Relaxed structures from a DFT study of an O vacancy holding one H in amorphous In-Ga-Zn oxide (In:Ga:Zn = 1:2:1)

They can include metastable forms and reference structures, such as a clean host or a free molecule. Learned potentials proposed many of the starting structures, and made any amorphous part.

A periodic cell (Ga36HIn18O98Zn18, charge +1), relaxed in r2SCAN:
171
Lattice="12.8631 0 0 0 12.8631 0 0 0 12.8631" pbc="T T T"
O 5.14 12.332 0.088
In 4.01 1.23 0.206
Ga 1.847 5.915 0.319
In 3.279 9.386 0.31
O 3.499 5.039 0.392
O 9.695 5.1 0.412
O 7.018 9.846 0.357
O 12.423 9.787 0.418
Zn 0.305 1.594 0.589
O 6.695 5.045 0.632
O 11.943 7.174 0.571
O 2.007 7.73 0.579
O 8.338 7.44 0.744
O 2.186 2.178 0.874
Ga 10.278 2.85 0.861
O 11.909 3.851 0.853
Ga 6.699 3.246 1.298
Ga 0.435 8.442 1.25
O 0.255 12.434 1.26
O 11.393 1.461 1.444
O 4.842 2.78 1.366
In 6.371 8.239 1.485
O 8.547 2.677 1.645
Ga 3.017 3.669 1.635
In 10.214 6.831 1.748
O 9.774 11.925 1.703
Ga 4.962 11.569 1.764
O 1.463 4.921 1.87
O 4.728 9.715 1.888
O 2.014 10.16 1.976
O 3.445 12.705 1.972
Ga 1.717 11.933 2.253
Ga 11.461 12.67 2.327
Ga 12.647 4.4 2.445
O 10.263 8.696 2.754
O 6.198 12.176 2.91
O 0.315 8.311 3.06
In 8.21 11.655 3.124
O 11.522 5.692 3.188
O 6.065 7.144 3.163
O 6.679 3.66 3.306
O 8.926 6.326 3.325
Zn 2.999 1.283 3.385
O 3.158 3.275 3.488
Zn 7.12 5.576 3.548
O 1.433 0.245 3.638
Zn 8.469 2.368 3.562
Ga 11.694 9.382 3.628
O 11.892 11.2 3.614
Zn 1.99 9.245 3.726
O 7.284 9.639 3.728
O 0.045 3.281 3.899
Zn 8.762 8.294 3.864
O 11.087 0.686 4
O 3.372 7.977 4.082
O 8.195 0.631 4.241
In 5.221 8.905 4.165
In 5.031 3.279 4.524
Ga 10.002 5.26 4.46
O 9.963 3.345 4.572
Zn 12.7 6.767 4.571
Ga 11.55 2.311 4.683
Zn 5.337 12.281 4.656
O 4.38 1.144 4.84
Zn 1.731 3.967 4.753
O 9.371 10.92 4.789
O 1.478 5.862 5.096
O 4.341 10.644 5.075
Ga 10.761 12.077 5.112
Zn 0.894 12.299 5.189
Ga 3.106 6.678 5.304
O 12.042 8.558 5.277
O 1.617 10.35 5.294
O 8.212 5.168 5.397
O 4.361 5.286 5.361
O 11.105 5.883 5.821
O 9.001 8.243 5.898
In 7.791 10.029 5.884
O 6.279 8.306 6.012
O 6.708 11.907 6.031
Ga 8.028 0.511 6.096
O 2.115 2.674 6.216
O 7.384 2.301 6.327
O 12.22 12.003 6.299
Ga 3.454 1.393 6.494
O 12.031 1.946 6.461
Zn 8.713 3.629 6.48
Zn 0.143 9.978 6.485
Ga 3.047 10.824 6.475
O 9.805 0.147 6.601
In 7.674 6.735 6.594
O 2.376 12.663 6.632
O 4.817 3.017 6.661
Zn 10.788 8.004 6.652
O 3.469 7.647 6.952
Ga 4.68 4.826 7.131
Ga 0.665 2.641 7.343
Ga 11.31 5.1 7.491
Ga 11.397 0.496 7.574
O 6.322 5.454 7.603
Ga 6.149 2.031 7.744
In 5.228 8.732 7.71
O 0.077 4.309 7.819
O 11.739 9.428 7.768
O 4.647 0.744 7.877
O 9.82 4.11 7.948
O 4.429 10.641 7.874
O 7.277 0.43 8.005
O 7.133 10.138 7.956
O 1.721 10.491 8.003
Ga 6.04 11.815 7.953
O 11.259 6.784 8.331
Ga 1.304 12.36 8.337
O 3.579 5.26 8.525
O 0.984 1.348 8.585
O 8.306 6.913 8.584
Ga 2.901 6.972 8.576
Zn 12.771 8.2 8.934
O 12.275 12.15 8.91
O 1.157 6.802 9.016
Zn 8.874 0.408 9.095
O 10.648 1.395 9.119
O 5.718 3.002 9.25
Ga 11.227 10.546 9.213
O 9.527 11.473 9.22
Ga 8.389 10.028 9.302
O 5.319 7.576 9.432
Ga 9.859 7.18 9.469
H 3.011 8.428 9.513
O 9.862 9.015 9.541
In 6.749 5.928 9.59
Ga 4.264 0.396 9.725
O 2.637 12.366 9.7
In 0.695 4.889 9.795
In 9.862 3.283 9.935
In 2.911 10.283 9.92
O 5.69 12.113 9.86
Zn 3.952 3.821 9.976
O 8.124 1.953 10.144
O 2.118 3.492 10.119
O 12.437 9.585 10.347
O 11.58 4.332 10.39
Zn 1.745 1.683 10.508
Zn 11.681 0.625 10.566
O 7.233 9.629 10.681
Ga 6.743 3.247 10.768
O 8.104 4.614 10.769
O 3.844 1.616 11.012
O 5.389 4.815 10.99
Ga 5.687 8.325 11.084
O 10.338 6.919 11.214
O 7.334 7.161 11.334
O 4.56 9.776 11.377
O 0.465 0.792 11.602
In 6.347 11.29 11.697
O 11.167 11.991 11.709
O 0.759 5.661 11.768
O 2.08 10.518 11.841
In 11.369 8.662 11.874
Ga 8.341 1.38 11.954
O 9.957 2.266 11.985
O 8.21 12.427 12.079
In 11.563 5.355 12.2
Ga 8.19 8.755 12.223
In 0.28 11.452 12.205
O 9.677 9.756 12.314
O 6.8 2.342 12.409
Ga 8.171 5.774 12.469
Ga 5.12 5.596 12.658
O 5.049 7.467 12.713
Ga 9.734 11.544 12.746

A periodic cell (Ga36HIn18O98Zn18, charge +1), relaxed in HSE06:
171
Lattice="12.8631 0 0 0 12.8631 0 0 0 12.8631" pbc="T T T"
O 5.156 12.342 0.083
In 4.027 1.231 0.199
Ga 1.834 5.907 0.326
In 3.249 9.39 0.304
O 6.978 9.845 0.341
O 3.488 5.04 0.401
O 9.669 5.173 0.401
O 12.426 9.772 0.415
Zn 0.33 1.545 0.583
O 6.676 5.048 0.621
O 11.914 7.18 0.582
O 1.994 7.722 0.581
O 8.299 7.467 0.759
O 2.203 2.161 0.867
Ga 10.279 2.796 0.875
O 11.835 3.871 0.887
Ga 0.413 8.415 1.246
Ga 6.7 3.254 1.289
O 0.264 12.413 1.268
O 11.416 1.438 1.439
O 4.848 2.776 1.351
In 6.325 8.233 1.457
Ga 3.01 3.659 1.625
O 8.547 2.696 1.657
Ga 4.977 11.563 1.748
O 9.76 11.93 1.709
In 10.185 6.837 1.752
O 1.442 4.895 1.858
O 4.715 9.717 1.857
O 2.029 10.17 1.97
O 3.462 12.701 1.958
Ga 1.738 11.935 2.249
Ga 11.46 12.657 2.333
Ga 12.623 4.404 2.451
O 10.263 8.689 2.765
O 6.208 12.161 2.9
O 0.321 8.326 3.054
In 8.213 11.676 3.146
O 11.518 5.706 3.199
O 6.082 7.178 3.161
O 6.659 3.674 3.308
O 8.928 6.328 3.339
Zn 3.019 1.273 3.373
O 3.16 3.272 3.474
Zn 7.12 5.589 3.549
O 1.451 0.237 3.632
Zn 8.457 2.391 3.576
Ga 11.697 9.377 3.625
O 11.869 11.196 3.612
Zn 2.01 9.244 3.712
O 7.283 9.661 3.768
O 0.03 3.288 3.903
Zn 8.752 8.304 3.868
O 11.093 0.69 4.004
O 3.398 7.985 4.091
O 8.185 0.648 4.249
In 5.242 8.909 4.181
In 5.016 3.286 4.514
Ga 10.008 5.27 4.472
O 9.967 3.356 4.58
Zn 12.704 6.766 4.571
Ga 11.546 2.314 4.695
Zn 1.726 3.957 4.745
Zn 5.354 12.282 4.65
O 4.385 1.151 4.838
O 9.359 10.949 4.806
O 1.492 5.862 5.081
O 4.35 10.646 5.061
Ga 10.765 12.083 5.113
Zn 0.911 12.296 5.188
Ga 3.118 6.672 5.288
O 12.05 8.559 5.269
O 1.631 10.353 5.285
O 8.222 5.189 5.416
O 4.368 5.281 5.351
O 11.113 5.877 5.834
O 8.997 8.255 5.908
In 7.793 10.035 5.894
O 6.279 8.306 6.034
O 6.718 11.914 6.035
Ga 8.035 0.513 6.103
O 2.125 2.681 6.229
O 12.225 12.006 6.289
O 7.416 2.296 6.37
Ga 3.462 1.397 6.489
O 12.049 1.943 6.465
Zn 8.719 3.65 6.496
Zn 0.158 9.979 6.478
Ga 3.059 10.832 6.462
O 9.811 0.154 6.61
O 4.844 3.02 6.641
In 7.68 6.75 6.608
Zn 10.795 8.009 6.646
O 2.386 12.666 6.627
O 3.463 7.626 6.947
Ga 4.703 4.824 7.117
Ga 0.676 2.64 7.356
Ga 11.32 5.099 7.503
Ga 11.408 0.495 7.572
O 6.319 5.481 7.609
In 5.206 8.722 7.709
Ga 6.152 2.024 7.751
O 11.763 9.415 7.764
O 4.448 10.636 7.843
O 4.639 0.762 7.881
O 0.076 4.296 7.853
O 7.269 0.419 8.015
O 9.844 4.1 7.963
O 7.148 10.146 7.953
O 1.737 10.494 7.989
Ga 6.052 11.799 7.951
O 11.262 6.782 8.334
Ga 1.318 12.353 8.332
O 3.587 5.248 8.498
Ga 2.878 6.939 8.549
O 1.006 1.34 8.585
O 8.322 6.877 8.584
O 12.282 12.14 8.893
Zn 12.755 8.173 8.956
Zn 8.888 0.413 9.073
O 10.664 1.39 9.123
O 1.163 6.784 9.063
Ga 11.228 10.53 9.192
O 9.541 11.474 9.232
O 5.722 3 9.251
Ga 8.387 10.044 9.308
O 5.334 7.591 9.43
Ga 9.862 7.188 9.465
H 3.028 8.432 9.476
O 9.847 9.017 9.495
In 6.75 5.944 9.592
Ga 4.261 0.375 9.716
O 2.648 12.333 9.689
In 0.677 4.874 9.834
In 9.873 3.274 9.938
In 2.89 10.262 9.922
O 5.686 12.099 9.853
Zn 3.951 3.831 9.954
O 8.138 1.969 10.133
O 2.117 3.503 10.147
O 12.407 9.571 10.347
O 11.566 4.328 10.421
Zn 1.759 1.68 10.51
Zn 11.699 0.584 10.551
O 7.227 9.642 10.679
Ga 6.751 3.264 10.758
O 8.09 4.63 10.765
O 3.834 1.579 11.011
O 5.383 4.826 10.978
Ga 5.678 8.338 11.082
O 10.367 6.944 11.197
O 7.336 7.18 11.332
O 4.535 9.769 11.377
O 0.479 0.766 11.595
In 6.339 11.293 11.688
O 11.173 11.992 11.741
O 0.727 5.644 11.798
O 2.051 10.492 11.826
Ga 8.328 1.382 11.935
In 11.351 8.675 11.885
O 9.936 2.265 11.999
O 8.203 12.433 12.077
In 11.53 5.363 12.216
Ga 8.171 8.77 12.235
In 0.275 11.44 12.223
O 9.66 9.766 12.309
O 6.807 2.357 12.396
Ga 8.142 5.798 12.468
Ga 5.103 5.587 12.645
O 5.045 7.454 12.696
Ga 9.723 11.552 12.75

A periodic cell (Ga36In18O99Zn18), relaxed in r2SCAN:
171
Lattice="12.8631 0 0 0 12.8631 0 0 0 12.8631" pbc="T T T"
O 5.195 12.387 0.118
In 3.943 1.205 0.185
O 9.79 5.139 0.348
Ga 1.9 5.964 0.354
In 3.111 9.595 0.442
O 12.454 9.812 0.424
O 7.109 9.899 0.432
O 3.544 5.085 0.467
Zn 0.221 1.77 0.626
O 6.735 4.985 0.582
O 11.915 7.194 0.578
O 1.995 7.792 0.614
O 8.192 7.382 0.702
Ga 10.242 2.863 0.845
O 11.95 3.805 0.829
O 2.147 2.212 0.91
O 4.804 2.776 1.308
Ga 6.665 3.191 1.262
In 6.266 8.265 1.337
Ga 0.361 8.409 1.277
O 0.211 12.533 1.389
O 11.308 1.482 1.482
O 8.498 2.692 1.606
Ga 3.02 3.683 1.659
In 10.169 6.868 1.728
O 9.737 11.92 1.728
Ga 4.974 11.609 1.768
O 1.464 4.956 1.884
O 4.699 9.748 1.92
O 3.421 12.732 1.973
O 1.952 10.241 2.098
Ga 1.693 12.012 2.345
Ga 12.629 4.434 2.434
Ga 11.39 12.693 2.366
O 10.219 8.703 2.764
O 6.171 12.24 2.932
O 11.496 5.724 3.138
O 6.019 7.191 3.056
O 0.273 8.31 3.082
In 8.159 11.669 3.136
O 6.618 3.67 3.288
O 8.864 6.305 3.278
Zn 3.012 1.324 3.409
Zn 7.038 5.595 3.418
Zn 8.434 2.394 3.539
O 3.193 3.313 3.515
O 1.449 0.303 3.734
Ga 11.649 9.365 3.672
O 11.865 11.188 3.667
Zn 8.655 8.299 3.789
Zn 1.949 9.202 3.764
O 7.222 9.679 3.757
O 0.046 3.286 3.862
O 11.068 0.672 4.032
O 3.342 7.952 4.118
In 5.173 8.93 4.105
O 8.158 0.669 4.241
O 9.981 3.354 4.287
Ga 9.911 5.211 4.421
Ga 11.508 2.344 4.624
In 5.051 3.279 4.617
Zn 12.643 6.697 4.604
Zn 1.708 3.963 4.74
Zn 5.278 12.288 4.664
O 9.32 10.933 4.792
O 4.347 1.162 4.894
O 4.214 10.679 4.92
O 1.474 5.85 5.121
Zn 0.743 12.223 5.145
Ga 10.682 12.09 5.152
O 11.981 8.486 5.297
O 1.52 10.326 5.284
O 8.151 5.165 5.385
Ga 3.097 6.675 5.372
O 4.435 5.348 5.451
O 11.068 5.759 5.753
O 8.92 8.246 5.796
In 7.738 10.037 5.884
O 6.164 8.297 6.008
O 6.666 11.915 6.007
Ga 7.943 0.56 6.088
O 2.024 2.671 6.207
O 7.197 2.315 6.344
O 12.129 12.004 6.347
O 11.934 1.969 6.42
Ga 2.995 10.828 6.397
Ga 3.341 1.379 6.514
In 7.582 6.781 6.532
Zn 0.107 9.857 6.536
O 9.711 0.184 6.611
Zn 10.654 7.966 6.623
O 2.273 12.638 6.597
O 4.688 3.022 6.73
Zn 8.177 3.87 6.828
O 3.368 7.664 7.016
Ga 4.733 4.832 7.211
Ga 0.561 2.649 7.312
Ga 11.137 5.046 7.457
Ga 11.321 0.526 7.563
O 6.49 5.225 7.658
In 5.131 8.746 7.735
O 4.415 10.666 7.677
Ga 5.977 1.932 7.782
O 12.769 4.268 7.842
O 11.617 9.357 7.768
O 4.479 0.698 7.915
O 1.58 10.432 7.901
Ga 5.999 11.757 7.944
O 7.175 0.411 8.005
O 9.651 4.092 8.016
O 7.131 10.129 7.951
O 10.968 6.746 8.209
Ga 1.205 12.361 8.238
O 0.895 1.345 8.542
O 8.262 7.092 8.464
O 3.641 5.335 8.577
Ga 2.752 6.962 8.62
O 0.995 6.692 8.894
O 12.227 12.154 8.92
Zn 12.428 7.922 8.999
Zn 8.812 0.376 9.055
O 10.595 1.38 9.116
O 9.521 11.459 9.111
Ga 11.23 10.544 9.154
O 5.613 2.898 9.29
Ga 8.389 10.018 9.321
O 5.561 7.632 9.424
In 6.881 6.015 9.636
Ga 9.722 7.211 9.612
Ga 4.074 0.127 9.734
O 9.916 9.064 9.739
O 2.408 12.202 9.668
In 0.638 4.822 9.789
O 5.598 11.99 9.84
Zn 3.924 3.806 9.914
O 3.079 8.282 9.938
In 9.836 3.242 9.977
O 2.102 3.442 10.032
In 1.971 10.089 9.986
O 8.086 1.887 10.136
O 12.639 9.614 10.235
Zn 1.665 1.639 10.474
O 11.609 4.168 10.497
Zn 11.594 0.6 10.575
Ga 6.709 3.188 10.73
O 7.295 9.645 10.71
O 8.075 4.522 10.756
O 11.161 6.979 10.815
O 5.41 4.789 10.925
Ga 4.726 8.281 10.909
O 3.663 1.397 10.997
O 8.29 7.064 11.08
O 0.337 0.886 11.652
O 4.512 9.857 11.74
In 6.272 11.18 11.715
O 11.086 11.926 11.71
O 0.887 5.608 11.776
In 11.44 8.77 11.814
Ga 8.288 1.313 11.947
O 9.898 2.224 11.994
O 1.965 10.718 11.967
O 8.179 12.367 12.075
In 11.687 5.384 12.194
Ga 8.158 8.743 12.151
O 6.749 2.289 12.379
In 0.183 11.632 12.369
Ga 8.229 5.723 12.455
O 5.229 7.319 12.457
O 9.708 9.64 12.493
Ga 5.152 5.481 12.608
Ga 9.654 11.459 12.783

A periodic cell (Ga36HIn18O98Zn18, net moment 1 μB), relaxed in r2SCAN:
171
Lattice="12.8631 0 0 0 12.8631 0 0 0 12.8631" pbc="T T T"
O 2.342 11.92 0.125
In 3.754 0.959 0.225
O 5.334 12.415 0.214
O 9.881 5.126 0.399
Ga 2.055 6.043 0.37
In 3.188 9.816 0.359
O 7.295 9.964 0.387
Zn 0.206 2.12 0.499
O 3.694 5.154 0.474
O 11.992 7.401 0.537
O 2.186 7.861 0.58
O 6.83 5.006 0.683
O 12.074 3.911 0.805
O 8.391 7.42 0.765
O 2.131 2.24 0.882
Ga 10.25 3.043 0.891
O 4.79 2.689 1.213
Ga 6.623 3.11 1.212
Ga 0.603 8.629 1.25
In 6.464 8.422 1.448
O 11.383 1.66 1.505
O 8.479 2.616 1.53
Ga 3.139 3.649 1.6
O 12.82 12.079 1.643
In 10.325 6.91 1.797
O 9.813 11.925 1.806
O 1.619 4.998 1.87
O 4.808 9.8 1.885
Ga 5.147 11.652 1.866
O 1.991 10.124 2.067
Ga 1.821 11.99 2.117
O 3.656 12.736 2.221
Ga 11.358 0.044 2.368
Ga 12.778 4.525 2.415
O 10.279 8.691 2.926
Zn 7.062 5.556 2.984
O 6.016 7.156 2.972
O 0.299 8.37 3.028
O 6.373 12.237 3.017
O 11.624 5.782 3.123
O 6.644 3.64 3.237
O 8.893 6.241 3.261
In 8.335 11.712 3.291
Zn 3.042 1.274 3.506
Zn 8.394 2.403 3.484
O 3.292 3.269 3.474
O 1.498 0.216 3.583
O 7.249 9.578 3.7
O 0.162 3.292 3.752
Zn 8.663 8.201 3.84
Zn 1.999 9.184 3.778
O 10.07 3.347 3.884
Ga 11.737 9.158 3.899
O 11.394 0.55 4.122
O 3.359 7.895 4.134
In 5.162 8.888 4.071
O 8.322 0.727 4.318
Ga 11.562 2.343 4.398
Ga 9.884 5.111 4.416
O 11.852 10.866 4.475
In 5.112 3.278 4.624
Zn 1.818 3.89 4.647
Zn 5.329 12.306 4.663
Zn 12.667 6.428 4.801
Zn 0.443 12.226 4.845
O 4.44 1.178 4.926
O 4.304 10.666 4.896
O 9.198 10.953 5.038
O 1.556 5.731 5.155
O 1.573 10.375 5.212
Ga 3.14 6.61 5.385
O 8.29 5.051 5.482
O 4.482 5.285 5.469
O 12.16 8.207 5.509
O 11.135 5.501 5.702
O 8.89 8.18 5.831
In 7.608 9.948 5.889
Ga 10.745 11.554 5.862
O 6.139 8.244 6.01
O 6.681 11.924 6.039
Ga 8.036 0.515 6.136
O 2.092 2.691 6.209
O 11.784 2.437 6.26
Ga 2.998 10.938 6.299
O 7.291 2.279 6.413
Ga 3.425 1.386 6.533
In 7.557 6.684 6.5
Zn 0.199 9.736 6.463
O 12.365 12.452 6.61
O 2.347 12.713 6.564
Zn 10.604 8.167 6.72
O 9.79 0.143 6.785
O 4.74 2.968 6.765
Zn 8.222 3.835 6.968
O 3.392 7.549 7.029
Ga 0.565 2.795 7.175
Ga 4.724 4.768 7.237
O 11.123 10.106 7.176
Ga 11.371 1.028 7.428
Ga 11.152 5.012 7.451
O 6.49 5.159 7.646
O 4.364 10.687 7.643
In 5.043 8.756 7.702
Ga 6.061 1.901 7.821
O 1.484 10.477 7.759
O 4.581 0.653 7.932
O 12.791 4.323 7.916
Ga 5.96 11.785 7.923
O 7.037 10.097 7.974
Ga 0.977 12.438 7.959
O 7.23 0.368 8.059
O 9.695 4.116 8.147
O 10.965 6.798 8.124
O 0.388 1.368 8.321
O 8.203 6.958 8.475
O 3.732 5.283 8.665
Ga 2.861 6.93 8.718
O 1.139 6.469 8.986
Ga 11.123 10.539 9.011
Zn 8.878 0.389 9.072
O 10.631 1.384 9.127
Zn 12.462 7.448 9.207
O 5.711 2.914 9.305
Ga 8.303 10.008 9.302
O 5.453 7.636 9.44
O 9.823 9.011 9.411
O 9.447 11.454 9.371
O 12.478 11.831 9.353
O 2.266 12.472 9.521
In 6.798 5.948 9.627
Ga 9.663 7.176 9.575
H 2.985 8.245 9.64
Ga 4.067 0.075 9.717
O 2.196 3.184 9.803
O 12.435 9.275 9.815
In 0.773 4.611 9.868
In 1.509 10.344 9.851
O 5.594 11.927 9.852
Zn 3.997 3.703 9.963
In 9.937 3.245 10.072
O 8.185 1.909 10.184
Zn 1.763 1.441 10.45
Zn 11.688 0.486 10.471
O 11.707 4.187 10.582
Ga 6.8 3.18 10.746
O 7.196 9.545 10.743
O 8.12 4.569 10.821
O 11.128 6.964 10.783
O 3.766 1.328 11.025
O 5.463 4.804 10.973
Ga 5.495 8.55 11.008
O 8.342 7.109 11.115
O 4.502 9.914 11.631
O 0.321 1.059 11.661
In 11.594 8.793 11.733
In 6.383 11.332 11.746
O 1.021 5.585 11.805
O 11.166 12.063 11.881
Ga 8.388 1.378 12.031
O 9.965 2.325 12.057
O 8.258 12.423 12.132
In 11.804 5.479 12.215
Ga 8.324 8.728 12.209
O 9.86 9.707 12.348
O 6.792 2.282 12.358
Ga 8.321 5.737 12.482
O 5.637 7.413 12.478
In 0.29 11.901 12.472
Ga 5.291 5.594 12.635
O 0.281 9.772 12.669
Ga 9.724 11.511 12.837

A periodic cell (Ga36HIn18O98Zn18, net moment 1 μB), relaxed in HSE06:
171
Lattice="12.8631 0 0 0 12.8631 0 0 0 12.8631" pbc="T T T"
O 2.332 11.899 0.125
In 3.768 0.956 0.224
O 5.337 12.406 0.203
O 9.874 5.134 0.393
Ga 2.045 6.042 0.364
In 3.182 9.813 0.356
O 7.266 9.941 0.375
Zn 0.204 2.126 0.488
O 3.684 5.155 0.459
O 11.97 7.398 0.548
O 2.17 7.862 0.568
O 6.817 5.011 0.664
O 12.059 3.918 0.804
O 8.382 7.418 0.766
O 2.14 2.233 0.866
Ga 10.234 3.051 0.874
O 4.797 2.696 1.198
Ga 6.627 3.123 1.201
Ga 0.594 8.622 1.251
In 6.423 8.402 1.41
O 11.366 1.672 1.485
O 8.473 2.659 1.549
Ga 3.135 3.644 1.579
O 12.827 12.107 1.654
In 10.314 6.905 1.808
O 9.804 11.933 1.81
O 1.612 4.99 1.853
O 4.806 9.801 1.871
Ga 5.161 11.646 1.854
O 1.997 10.12 2.058
Ga 1.834 11.98 2.109
O 3.671 12.735 2.194
Ga 11.349 0.065 2.348
Ga 12.771 4.53 2.408
O 10.281 8.678 2.937
Zn 7.063 5.568 2.989
O 6.031 7.181 2.966
O 0.3 8.387 3.026
O 6.39 12.223 3.001
O 11.622 5.782 3.123
O 6.622 3.656 3.246
O 8.897 6.239 3.273
In 8.346 11.736 3.312
Zn 3.057 1.26 3.489
Zn 8.389 2.422 3.495
O 3.283 3.263 3.453
O 1.535 0.178 3.588
O 0.154 3.3 3.746
O 7.246 9.59 3.745
Zn 8.659 8.211 3.85
Zn 2.014 9.183 3.77
O 10.062 3.351 3.931
Ga 11.737 9.15 3.904
O 11.42 0.565 4.098
O 3.387 7.906 4.144
In 5.182 8.899 4.075
O 8.313 0.74 4.327
Ga 11.562 2.354 4.405
Ga 9.883 5.119 4.438
O 11.842 10.85 4.506
In 5.081 3.289 4.599
Zn 1.815 3.885 4.64
Zn 5.356 12.314 4.653
Zn 12.666 6.425 4.809
Zn 0.402 12.24 4.814
O 4.447 1.187 4.912
O 4.318 10.677 4.877
O 1.564 5.735 5.131
O 9.188 10.976 5.057
O 1.589 10.363 5.213
Ga 3.146 6.607 5.372
O 8.296 5.082 5.505
O 4.469 5.27 5.457
O 12.157 8.207 5.51
O 11.139 5.503 5.717
O 8.886 8.193 5.846
In 7.606 9.956 5.897
Ga 10.74 11.533 5.896
O 6.139 8.241 6.028
O 6.69 11.935 6.044
Ga 8.046 0.511 6.145
O 2.109 2.699 6.218
O 11.804 2.427 6.261
Ga 3.01 10.952 6.27
Zn 0.202 9.751 6.448
Ga 3.443 1.389 6.523
O 7.344 2.265 6.477
In 7.564 6.704 6.521
O 12.364 12.45 6.607
O 2.368 12.718 6.561
O 4.779 2.962 6.739
Zn 10.608 8.161 6.727
O 9.797 0.141 6.799
Zn 8.238 3.855 6.977
O 3.386 7.524 7.025
Ga 0.577 2.793 7.175
Ga 4.739 4.757 7.219
O 11.124 10.101 7.19
Ga 11.386 1.027 7.432
Ga 11.169 5.021 7.468
O 6.484 5.182 7.647
O 4.374 10.671 7.611
In 5.015 8.74 7.694
Ga 6.075 1.887 7.834
O 1.477 10.491 7.762
O 4.58 0.663 7.934
O 12.803 4.315 7.926
Ga 5.964 11.767 7.926
Ga 0.992 12.442 7.936
O 7.051 10.102 7.968
O 7.219 0.342 8.082
O 10.981 6.801 8.139
O 9.724 4.107 8.153
O 0.393 1.361 8.304
O 8.23 6.912 8.483
O 3.727 5.258 8.634
Ga 2.853 6.897 8.707
Zn 8.893 0.385 9.047
O 1.136 6.458 9.018
Ga 11.116 10.53 9.02
O 10.645 1.38 9.131
Zn 12.466 7.449 9.241
O 5.713 2.91 9.306
Ga 8.299 10.016 9.306
O 12.478 11.819 9.347
O 5.487 7.651 9.423
O 9.808 9.009 9.399
O 9.453 11.449 9.383
O 2.262 12.478 9.508
In 6.801 5.953 9.623
Ga 9.667 7.181 9.585
H 3.042 8.192 9.641
Ga 4.061 0.062 9.707
O 12.413 9.277 9.846
In 1.454 10.388 9.843
O 5.571 11.898 9.848
O 2.187 3.195 9.867
Zn 3.995 3.71 9.944
In 0.761 4.604 9.885
In 9.944 3.239 10.067
O 8.19 1.919 10.165
Zn 11.698 0.463 10.472
Zn 1.776 1.431 10.474
O 11.693 4.203 10.586
Ga 6.808 3.192 10.737
O 7.19 9.553 10.741
O 8.115 4.58 10.813
O 11.117 6.976 10.802
O 3.766 1.291 11.032
O 5.465 4.815 10.955
Ga 5.492 8.55 10.995
O 8.336 7.118 11.119
O 4.49 9.893 11.636
O 0.322 1.038 11.668
In 6.37 11.322 11.738
O 0.996 5.587 11.815
In 11.574 8.794 11.758
O 11.164 12.064 11.903
Ga 8.377 1.37 11.995
O 9.94 2.331 12.05
O 8.246 12.42 12.131
In 11.79 5.485 12.22
Ga 8.315 8.726 12.212
O 6.807 2.296 12.348
O 9.844 9.713 12.346
Ga 8.315 5.745 12.478
O 5.623 7.404 12.459
In 0.279 11.896 12.498
Ga 5.28 5.587 12.616
O 0.242 9.776 12.697
Ga 9.713 11.515 12.839
